Relaxed surfaces of BaSi2 (P-3m1)

Miller indices refer to the conventional cell with roughly a = 4.0 Å, c = 5.3 Å. A slab's termination, or an adsorbate's site, needn't be the most stable one. Unless it was free, the lattice is the bulk crystal's, which may come from another functional.

A (01-11) slab (5 Ba and 10 Si atoms), relaxed in r2SCAN:
15
Lattice="4.0575 0 0 -2.0288 6.4176 0 0 0 28.1684" pbc="T T F"
Si 2.029 2.554 7.825
Ba 2.029 6.128 8.123
Si 0 3.443 8.71
Si 0 4.566 10.821
Ba 2.029 1.86 11.157
Si 2.029 5.701 11.456
Si 0 0.025 13.781
Ba 0 3.848 14.084
Si 2.029 1.254 14.387
Si 2.029 1.995 16.712
Ba 2.029 5.836 17.011
Si 0 3.13 17.348
Si 0 4.253 19.459
Ba 2.029 1.568 20.045
Si 2.029 5.142 20.344

A (10-11) slab (5 Ba and 10 Si atoms), relaxed in r2SCAN:
15
Lattice="4.0575 0 0 2.0288 6.4176 0 0 0 28.9147" pbc="T T F"
Si 2.029 1.909 8.167
Ba 4.058 4.764 8.445
Si 4.058 1.149 9.166
Si 2.029 5.912 10.879
Ba 2.029 2.613 11.528
Si 4.058 5.721 12.187
Si 4.058 3.881 13.785
Ba 4.058 0.646 14.457
Si 2.029 3.828 15.13
Si 2.029 1.988 16.728
Ba 4.058 5.096 17.387
Si 4.058 1.797 18.036
Si 4.058 0.143 19.749
Ba 2.029 2.945 20.47
Si 4.058 5.8 20.748

A (11-20) slab (8 Ba and 16 Si atoms), relaxed in r2SCAN:
24
Lattice="5.3701 0 0 0 7.0278 0 0 0 30.0013" pbc="T T F"
Ba 0 0 7.547
Si 2.701 2.335 7.846
Si 2.669 4.693 7.846
Ba 0 3.514 9.757
Si 2.56 1.197 9.911
Si 2.81 5.83 9.911
Ba 0 0 11.897
Si 3.011 2.335 11.975
Si 2.359 4.693 11.975
Si 2.341 1.169 13.993
Ba 0 3.514 13.972
Si 3.029 5.858 13.993
Ba 0 0 16.03
Si 3.029 2.344 16.008
Si 2.341 4.683 16.008
Si 2.359 1.179 18.026
Si 3.011 5.849 18.026
Ba 0 3.514 18.104
Si 2.81 2.317 20.09
Si 2.56 4.711 20.09
Ba 0 0 20.244
Si 2.669 1.179 22.155
Si 2.701 5.849 22.155
Ba 0 3.514 22.455

A (11-22) slab (10 Ba and 20 Si atoms), relaxed in r2SCAN:
30
Lattice="6.7307 0 0 0 7.0278 0 0 0 30.7788" pbc="T T F"
Ba 5.898 3.604 8.031
Si 2.471 2.401 8.294
Si 2.454 4.702 8.275
Ba 4.423 0.047 9.646
Si 0.836 1.233 9.57
Si 1.103 5.869 9.816
Si 6.225 4.71 11.169
Ba 3.122 3.53 11.393
Si 6.71 2.352 11.562
Si 4.939 1.181 12.747
Ba 1.856 0.007 12.931
Si 5.464 5.87 13.156
Si 3.709 4.69 14.383
Ba 0.619 3.52 14.596
Si 4.253 2.345 14.788
Si 2.486 1.169 15.991
Ba 6.12 7.022 16.183
Si 3.03 5.852 16.395
Si 1.275 4.672 17.623
Ba 4.883 3.507 17.848
Si 1.8 2.333 18.032
Si 0.028 1.161 19.217
Ba 3.617 7.012 19.385
Si 0.513 5.832 19.61
Si 5.636 4.673 20.963
Ba 2.316 3.467 21.133
Si 5.903 2.28 21.209
Si 4.268 1.113 22.485
Si 4.285 5.84 22.504
Ba 0.841 6.938 22.747

A (12-32) slab (20 Ba and 40 Si atoms), relaxed in r2SCAN:
60
Lattice="9.731 0 0 -2.5434 13.2189 0 0 0 27.7046" pbc="T T F"
Ba 9.49 0.281 7.888
Si 1.83 5.164 8.371
Si 0.359 11.972 8.485
Si 0.196 3.516 8.702
Ba 1.642 8.678 8.846
Si -1.348 10.449 8.85
Ba 3.264 2.092 9.034
Si 6.426 0.513 9.479
Si 5.024 7.177 9.564
Si 2.302 11.933 9.838
Si 3.566 5.365 9.93
Ba 6.744 4 9.984
Ba 5.309 10.493 10.145
Si 0.09 2.388 10.788
Si -1.266 9.039 10.752
Si 8.278 0.544 10.991
Si 6.919 7.204 10.991
Ba 0.31 5.77 11.367
Ba -0.919 12.395 11.559
Si 3.434 4.309 12.039
Si 2.077 10.982 12.044
Si 0.696 8.973 12.148
Si 2.048 2.335 12.195
Ba 5.08 1.016 12.574
Ba 3.715 7.628 12.645
Si 6.795 6.266 13.222
Si 5.557 12.81 13.163
Si 5.511 4.211 13.272
Si 4.168 10.821 13.252
Ba 8.487 2.858 13.842
Ba 7.16 9.498 13.862
Si 0.405 8.145 14.432
Si 1.748 1.535 14.453
Si -0.879 6.09 14.483
Si -2.185 12.765 14.542
Ba 2.201 4.727 15.06
Ba 0.836 11.339 15.131
Si 3.868 10.02 15.509
Si 5.22 3.382 15.556
Si 3.839 1.374 15.661
Si 2.482 8.046 15.666
Ba 4.292 13.18 16.146
Ba 5.606 6.586 16.337
Si 8.728 5.152 16.713
Si 7.368 11.812 16.714
Si 5.825 9.967 16.917
Si 7.182 3.317 16.953
Ba 0.607 1.862 17.56
Ba -0.829 8.356 17.72
Si 2.35 6.991 17.775
Si 3.614 0.423 17.866
Si 0.892 5.179 18.141
Si -0.51 11.843 18.226
Ba 2.651 10.264 18.67
Si 7.264 1.907 18.855
Ba 4.274 3.678 18.859
Si 5.72 8.84 19.003
Si 5.557 0.383 19.22
Si 4.086 7.191 19.333
Ba 6.157 12.075 19.817

A (02-23) slab (20 Ba and 40 Si atoms), relaxed in r2SCAN:
60
Lattice="8.115 0 0 -2.0288 15.0493 0 0 0 28.3389" pbc="T T F"
Ba 6.087 14.267 7.95
Si 6.086 11.101 8.35
Si 2.028 11.115 8.358
Si 0.021 12.078 9.134
Si 4.036 12.077 9.135
Ba 0.002 8.502 9.193
Ba 4.054 8.503 9.194
Si -0.002 5.063 9.472
Si 4.059 5.074 9.465
Ba 2.035 2.444 10.324
Ba 6.078 2.436 10.325
Si 2.028 6.015 10.274
Si 6.086 5.99 10.299
Si 0 13.704 10.849
Si 4.056 13.707 10.846
Si 2.027 15.021 11.031
Si 6.087 14.982 11.116
Ba 2.029 11.141 11.82
Ba 6.086 11.154 11.779
Si 2.027 7.491 12.131
Si 6.087 7.517 12.107
Si 0.005 8.7 12.596
Si 4.052 8.699 12.597
Ba -0.001 4.91 12.922
Ba 4.058 4.916 12.914
Si 0 1.118 13.237
Si 4.057 1.071 13.241
Si 2.044 2.394 13.61
Si 6.071 2.392 13.613
Ba 0 13.678 14.17
Ba 4.058 13.679 14.169
Si 0.016 9.915 14.726
Si 4.042 9.913 14.729
Si 2.029 11.237 15.098
Si 6.086 11.189 15.101
Ba 2.028 7.391 15.425
Ba 6.087 7.397 15.417
Si 2.034 3.609 15.741
Si 6.081 3.608 15.742
Si -0.001 4.79 16.232
Si 4.059 4.816 16.207
Ba 4.058 1.166 16.519
Ba 0.001 1.154 16.56
Si 6.086 12.374 17.223
Si 2.031 12.335 17.308
Si 0.001 13.649 17.493
Si 4.057 13.652 17.489
Si 0.001 6.318 18.039
Ba 0.008 9.871 18.013
Ba 4.051 9.863 18.015
Si 4.058 6.292 18.064
Si 2.028 7.233 18.874
Si 6.089 7.244 18.867
Ba 2.032 3.804 19.145
Ba 6.084 3.805 19.146
Si 2.05 0.23 19.203
Si 6.065 0.229 19.205
Si 0 1.206 19.989
Si 4.058 1.192 19.981
Ba 6.086 13.09 20.389

A (20-23) slab (20 Ba and 40 Si atoms), relaxed in r2SCAN:
60
Lattice="8.115 0 0 2.0288 15.0493 0 0 0 28.3983" pbc="T T F"
Ba 4.058 13.385 7.88
Si 2.03 1.474 8.345
Si 6.086 1.495 8.402
Ba 4.059 4.12 9.125
Ba 8.114 4.114 9.129
Si 4.081 0.57 9.241
Si 8.092 0.57 9.238
Si 8.117 7.55 9.478
Si 4.055 7.573 9.493
Ba 2.006 10.221 10.342
Ba 6.108 10.217 10.342
Si 2.029 6.695 10.399
Si 6.086 6.678 10.376
Si 2.001 13.516 10.368
Si 6.114 13.513 10.368
Si 8.116 13.148 11.709
Si 4.057 13.163 11.674
Ba 2.028 1.451 11.786
Si 2.031 4.751 11.758
Si 6.084 4.759 11.766
Ba 6.087 1.468 11.85
Si 4.057 10.996 12.785
Si 8.115 10.987 12.815
Ba 4.061 7.679 12.946
Ba 8.111 7.673 12.944
Si 4.057 4.316 13.004
Si 8.116 4.311 12.996
Si 2.039 10.627 14.095
Si 6.076 10.625 14.093
Ba 2.04 13.959 14.199
Ba 6.075 13.958 14.199
Si 4.048 2.242 14.303
Si 8.125 2.243 14.305
Si 2.029 8.553 15.394
Si 6.085 8.558 15.403
Ba 2.025 5.19 15.453
Ba 6.09 5.195 15.454
Si 2.029 1.872 15.613
Si 6.086 1.881 15.584
Ba 8.114 11.4 16.548
Si 4.055 8.117 16.641
Si 8.117 8.11 16.633
Ba 4.058 11.418 16.612
Si 4.058 14.755 16.724
Si 8.115 14.77 16.689
Si 4.057 6.173 17.999
Si 8.116 6.19 18.023
Si 2.001 14.405 18.03
Si 6.114 14.402 18.03
Ba 4.08 2.647 18.056
Ba 8.093 2.651 18.056
Si 2.031 5.296 18.905
Si 6.084 5.319 18.92
Si 2.005 12.299 19.158
Si 6.109 12.299 19.16
Ba 2.027 8.749 19.273
Ba 6.087 8.754 19.269
Si 8.116 11.373 19.997
Si 4.056 11.394 20.053
Ba 4.057 14.533 20.518

A (21-32) slab (20 Ba and 40 Si atoms), relaxed in r2SCAN:
60
Lattice="9.731 0 0 2.5434 13.2189 0 0 0 27.7046" pbc="T T F"
Ba 0.19 0.282 7.895
Si 7.871 5.187 8.357
Si 9.344 11.979 8.467
Si 9.484 3.518 8.701
Ba 7.975 8.706 8.79
Ba 6.379 2.111 8.942
Si 11.032 10.435 8.867
Si 3.173 0.393 9.385
Si 4.644 7.154 9.528
Si 7.513 12.112 9.945
Ba 2.913 4.027 9.997
Si 6.206 5.463 9.991
Ba 4.369 10.509 10.153
Si 9.408 2.165 10.642
Si 10.785 8.788 10.574
Si 1.641 0.859 11.187
Si 2.964 7.429 11.169
Ba 9.347 5.74 11.374
Ba 10.6 12.379 11.569
Si 7.335 10.522 11.707
Si 5.925 3.926 11.766
Si 7.957 2.757 12.449
Si 9.359 9.397 12.44
Ba 4.642 1.01 12.589
Ba 5.99 7.616 12.66
Si 2.574 5.809 12.901
Si 3.861 12.405 12.911
Si 5.925 11.257 13.525
Si 4.6 4.699 13.631
Ba 1.236 2.894 13.843
Ba 2.579 9.462 13.862
Si 8.946 7.656 14.073
Si 7.621 1.099 14.179
Si 10.972 6.547 14.803
Si 12.229 13.17 14.794
Ba 7.556 4.739 15.044
Ba 8.904 11.345 15.116
Si 4.187 2.959 15.265
Si 5.589 9.599 15.256
Si 7.621 8.43 15.939
Si 6.211 1.834 15.998
Ba 5.49 13.195 16.135
Ba 4.199 6.615 16.331
Si 10.582 4.927 16.536
Si 11.905 11.496 16.517
Si 2.761 3.568 17.131
Si 4.138 10.19 17.062
Ba 9.178 1.847 17.552
Si 7.34 6.892 17.713
Ba 10.633 8.329 17.708
Si 6.034 0.244 17.76
Si 8.903 5.202 18.177
Si 10.373 11.963 18.32
Si 2.514 1.921 18.837
Ba 7.167 10.244 18.763
Ba 5.571 3.65 18.915
Si 4.062 8.838 19.004
Si 4.202 0.377 19.238
Si 5.675 7.169 19.348
Ba 3.625 12.074 19.81

A (12-31) slab (10 Ba and 20 Si atoms), relaxed in r2SCAN:
30
Lattice="6.7307 0 0 -0.6156 8.8232 0 0 0 27.6697" pbc="T T F"
Ba 6.348 0.049 7.837
Si 0.133 5.523 7.843
Si 5.745 3.497 8.232
Ba 2.368 3.115 9.033
Si 2.487 8.553 9.067
Si 1.404 6.47 9.565
Si 5.611 2.661 10.445
Ba 4.711 6.015 10.479
Si 4.653 0.462 10.766
Ba 1.155 0.135 11.828
Si 1.256 5.658 11.784
Si 0.542 3.348 12.05
Si 3.695 8.64 13.069
Ba 3.666 3.077 13.169
Si 2.995 6.315 13.324
Si 0.058 2.764 14.346
Ba 6.118 6.002 14.501
Si 6.089 0.439 14.601
Si 2.511 5.732 15.62
Ba 2.514 0.121 15.842
Si 1.798 3.421 15.885
Si 5.131 8.617 16.903
Ba 5.073 3.065 17.19
Si 4.174 6.419 17.225
Si 1.649 2.609 18.105
Si 0.566 0.527 18.602
Ba 0.686 5.964 18.637
Si 4.039 5.582 19.438
Ba 4.051 0.207 19.833
Si 2.921 3.557 19.827

A (02-23) slab (10 Ba and 20 Si atoms), relaxed in r2SCAN with the first 12 atoms held:
30
Lattice="4.0575 0 0 -2.0288 15.0493 0 0 0 27.8912" pbc="T T F"
Si 0 13.71 11.662
Si 2.029 15.017 12.02
Ba 2.029 11.217 12.468
Si 2.029 7.416 12.916
Si 0 8.723 13.274
Ba 0 4.923 13.722
Si 0 1.122 14.169
Si 2.029 2.429 14.528
Ba 0 13.678 14.976
Si 0 9.878 15.423
Si 2.029 11.185 15.782
Ba 2.029 7.384 16.23
Si 2.029 2.46 7.936
Si 0 3.473 8.632
Ba 2.029 14.835 8.623
Si 2.029 11.293 9.05
Si 0 12.333 9.731
Ba 0 8.641 9.801
Si 0 4.993 10.436
Si 2.029 6.256 10.769
Ba 2.029 2.419 11.309
Si 2.029 3.58 16.724
Si 0 4.861 17.054
Ba 0 1.094 17.488
Si 2.029 12.578 17.692
Si 0 13.575 18.433
Ba 0 10.097 18.779
Si 0 6.385 18.929
Si 2.029 7.48 19.571
Ba 2.029 4.171 19.944

A (0001) slab (6 Ba and 12 Si atoms), relaxed in r2SCAN:
18
Lattice="4.0575 0 0 0 7.0278 0 0 0 31.9104" pbc="T T F"
Ba 0 6.954 8.139
Si 0 2.378 10.076
Si 2.029 5.844 10.26
Si 2.029 1.202 10.903
Si 0 4.669 10.929
Ba 0 0.007 13.239
Ba 2.029 3.504 13.29
Si 0 2.34 15.612
Si 2.029 5.859 15.616
Si 2.029 1.174 16.298
Si 0 4.682 16.295
Ba 0 0.009 18.621
Ba 2.029 3.507 18.672
Si 0 2.312 21.007
Si 2.029 5.873 20.981
Si 0 4.698 21.65
Si 2.029 1.136 21.835
Ba 2.029 3.588 23.771
